Relaxed surfaces of NaCsSr6Nb16O32 (Pm)

Miller indices refer to the conventional cell with roughly a = 5.1 Å, b = 5.9 Å, c = 26.0 Å, beta = 94.0°. A slab's termination, or an adsorbate's site, needn't be the most stable one. Unless it was free, the lattice is the bulk crystal's, which may come from another functional.

A (121) slab (5 Cs, 5 Na, 80 Nb, 160 O and 30 Sr atoms), relaxed in r2SCAN with the first 87 atoms held:
280
Lattice="11.7902 0 0 -5.7097 26.0362 0 0 0 28.9126" pbc="T T F"
Sr -0.589 5.298 12.258
Sr 3.736 24.979 12.416
O -0.517 20.43 12.528
O 2.457 20.447 12.545
O 5.404 20.424 12.572
O -3.441 20.487 12.552
Nb -2.077 15.402 12.794
Nb 0.869 15.369 12.779
Nb 3.808 15.404 12.777
Nb 6.78 15.436 12.778
O -3.438 23.021 12.895
O -0.491 23.037 12.928
O 2.454 22.981 12.891
O 5.378 23.043 12.883
Cs 5.331 11.842 13.134
Sr 1.068 18.562 13.097
Sr 3.55 5.062 13.249
O 5.11 0.587 13.418
O 2.165 0.643 13.455
O 8.057 0.603 13.451
O 11.031 0.581 13.463
Nb 0.799 8.222 13.574
Nb 3.738 8.246 13.573
Nb 6.686 8.224 13.56
Nb 9.614 8.18 13.575
O 8.06 3.138 13.794
O 2.162 3.176 13.801
O 5.136 3.194 13.819
O 11.005 3.2 13.774
Sr -4.827 24.681 13.93
Na -2.39 11.3 14.124
Sr 5.205 18.326 14.09
O 5.191 6.792 14.219
O 8.157 6.83 14.24
O 2.269 6.853 14.239
O -0.681 6.786 14.259
O -2.072 13.916 14.295
O 0.879 13.997 14.317
O 3.809 13.993 14.314
O 6.763 14 14.298
Nb -3.439 21.503 14.406
Nb -0.503 21.467 14.409
Nb 2.457 21.503 14.406
Nb 5.391 21.536 14.418
Nb 6.596 1.743 14.458
Nb 0.701 1.812 14.467
Nb 3.636 1.776 14.469
Nb 9.531 1.776 14.469
O -0.72 9.321 14.551
O 2.272 9.309 14.572
O 5.217 9.312 14.622
O 8.172 9.328 14.572
O -2.087 16.408 14.643
O 0.868 16.497 14.618
O 3.812 16.459 14.647
O 6.791 16.49 14.666
Sr 6.78 4.953 14.788
Sr -0.685 24.635 14.946
O -1.964 20.103 15.074
O 0.983 20.079 15.101
O 3.928 20.142 15.081
O 6.852 20.085 15.057
Nb 8.238 15.025 15.308
Nb -0.613 15.06 15.306
Nb 2.359 15.091 15.308
Nb 5.293 15.058 15.324
O -1.967 22.637 15.421
O 0.957 22.699 15.413
O 3.931 22.676 15.425
O -4.912 22.693 15.457
Sr -3.353 18.218 15.627
Cs 0.91 11.498 15.664
Sr -0.871 4.718 15.779
O 0.689 0.243 15.948
O 6.61 0.237 15.992
O 3.636 0.259 15.981
O 9.534 0.299 15.984
Nb 5.193 7.836 16.104
Nb -0.683 7.902 16.102
Nb 2.265 7.88 16.09
Nb 8.168 7.878 16.104
O 0.715 2.85 16.348
O 3.639 2.794 16.324
O 9.532 2.832 16.331
O 6.584 2.856 16.304
Sr 2.542 24.337 16.46
Sr 0.784 17.981 16.619
Sr 0.542 5.562 8.212
O 2.136 1.369 8.526
O 8.116 1.221 8.609
O 11.004 1.276 8.592
Nb 6.672 8.917 8.611
Nb 9.631 8.872 8.599
Nb 0.818 8.981 8.609
Nb 3.709 9.001 8.623
O 5.086 1.233 8.662
Sr 3.841 25.452 8.69
O 8.053 3.7 8.825
O 5.117 3.728 8.887
O -0.765 3.816 8.86
O 2.152 3.92 8.877
O 2.246 7.525 9.002
O -0.644 7.539 9.06
O 8.146 7.545 9.131
O 5.18 7.592 9.087
Sr 2.149 18.774 9.066
O -2.064 14.625 9.333
O 3.855 14.591 9.328
Nb 3.664 2.415 9.383
Nb 6.578 2.364 9.371
Nb 0.686 2.465 9.423
Nb 9.534 2.472 9.402
O -0.695 10.039 9.445
O 8.155 10.027 9.4
O 6.744 14.562 9.429
Nb -3.464 22.097 9.446
Nb -0.485 22.114 9.445
Nb 2.457 22.185 9.44
Nb 5.387 22.183 9.429
O 2.249 10.119 9.536
O 5.224 10.132 9.45
Na 5.343 12.739 9.474
O 0.906 14.488 9.524
O 0.921 16.95 9.63
Sr 3.872 5.584 9.672
O -2.057 17.031 9.675
O 6.763 17.046 9.725
O 3.806 17.142 9.665
Sr -3.654 25.429 9.739
O 3.887 20.716 9.878
O 0.986 20.757 10.009
O 6.866 20.78 10.011
Nb -0.664 15.651 10.125
O -1.963 20.797 10.063
Nb 2.416 15.603 10.161
Nb 5.313 15.708 10.218
Nb 8.216 15.712 10.192
O -1.993 23.404 10.249
O -4.921 23.344 10.303
O 0.989 23.348 10.303
O 3.92 23.424 10.394
Sr 7.961 5.386 10.451
Sr 5.487 18.842 10.535
Cs -2.266 12.189 10.608
Na 1.427 12.44 10.617
O 9.533 0.938 10.924
O 0.718 0.964 10.946
O 3.633 0.946 10.964
O 6.598 1.001 10.982
Nb -0.683 8.564 11.047
Nb 2.248 8.577 11.075
Nb 5.22 8.582 11.055
Nb 8.16 8.584 11.058
O 6.61 3.485 11.249
O 0.682 3.462 11.283
O 3.64 3.532 11.258
O 9.546 3.515 11.282
Sr -2.161 18.652 11.344
Sr -0.412 25.078 11.289
O 9.616 7.135 11.661
O 0.802 7.185 11.682
O 3.734 7.152 11.693
O 6.689 7.198 11.671
O -0.58 14.33 11.743
O 2.338 14.274 11.763
O 5.296 14.34 11.762
O 8.228 14.351 11.783
Nb 11.016 2.081 11.936
Nb 0.986 21.834 11.895
Nb 3.918 21.808 11.877
Nb 6.873 21.842 11.896
Nb -1.98 21.884 11.904
Nb 2.165 2.128 11.955
Nb 8.06 2.124 11.955
Nb 5.127 2.165 11.951
O 0.78 9.667 12.034
O 3.736 9.652 12.024
O 6.701 9.657 12.029
O 9.634 9.649 12.08
O 2.301 16.71 12.05
O -3.533 16.785 12.098
O -0.556 16.786 12.08
O 5.278 16.83 12.092
Na 5.017 10.911 16.735
O 0.788 6.478 16.792
O 3.718 6.523 16.815
O 6.681 6.467 16.797
O 9.65 6.526 16.78
O 2.33 13.643 16.837
O 5.306 13.561 16.84
O -0.618 13.648 16.867
O 8.248 13.648 16.877
Nb 6.861 21.117 16.924
Nb -1.966 21.155 16.92
Nb 0.973 21.199 16.939
Nb 3.929 21.154 16.921
Nb 2.177 1.398 16.972
Nb 5.114 1.439 16.98
Nb 11.001 1.444 16.98
Nb 8.069 1.472 16.998
O 0.793 8.966 17.138
O 3.751 8.99 17.081
O 6.659 8.968 17.099
O 9.637 8.964 17.108
O -0.616 16.12 17.198
O 2.366 16.134 17.225
O 5.274 16.056 17.205
O 8.235 16.152 17.173
Sr 2.361 4.642 17.581
O -3.441 19.756 17.62
O -0.485 19.822 17.596
O 2.443 19.764 17.596
O 5.381 19.793 17.63
Sr -5.101 24.238 17.587
Nb 0.867 14.722 17.844
Nb 3.817 14.655 17.823
Nb 6.755 14.719 17.833
Nb -2.07 14.76 17.832
O -3.434 22.342 17.905
O -0.516 22.322 17.925
O 5.388 22.28 17.89
O 2.457 22.343 17.95
Sr 6.466 4.462 18.34
Cs 8.282 11.091 18.319
Sr 4.027 17.881 18.432
O 2.352 25.89 18.479
O -3.52 25.913 18.626
O -0.592 25.976 18.573
O 5.286 25.961 18.571
Nb 0.787 7.575 18.699
Nb 3.746 7.642 18.69
Nb 6.69 7.609 18.686
Nb 9.635 7.57 18.659
O 2.155 2.484 18.819
O 5.116 2.502 18.865
O 10.999 2.511 18.866
O 8.089 2.56 18.995
Na 0.635 10.564 19.029
Sr -1.857 23.898 19.121
O 8.174 6.077 19.152
O -0.696 6.209 19.193
O 2.283 6.33 19.236
O 5.223 6.294 19.18
Sr -3.673 17.736 19.192
Nb 6.598 1.098 19.446
Nb 9.527 1.086 19.437
Nb 0.679 1.161 19.432
Nb 3.658 1.184 19.431
O 0.864 13.176 19.436
O -2.089 13.294 19.429
O -0.671 8.686 19.473
O 5.22 8.747 19.474
O 2.242 8.797 19.471
O 3.826 13.203 19.475
O 6.763 13.28 19.483
Nb -0.487 20.828 19.454
Nb 2.456 20.81 19.473
Nb -3.464 20.888 19.496
Nb 5.411 20.923 19.504
O 8.176 8.552 19.57
O 3.799 15.711 19.735
Sr 9.787 4.446 19.808
O 0.855 15.726 19.839
O 6.749 15.782 19.786
O -2.036 15.841 19.886
O -1.951 19.386 20.008
O 0.965 19.474 20.016
O 3.938 19.582 20.049
O 6.876 19.577 20.002
O 6.9 22.072 20.204
Sr 2.44 23.868 20.183
Nb -0.617 14.339 20.301
Nb 2.34 14.35 20.273
Nb 5.291 14.407 20.284
Nb 8.246 14.424 20.319
O -1.935 21.933 20.347
O 0.988 22.012 20.284
O 3.874 22.062 20.268
Sr -0.347 17.734 20.662
Cs 3.969 10.512 21.154
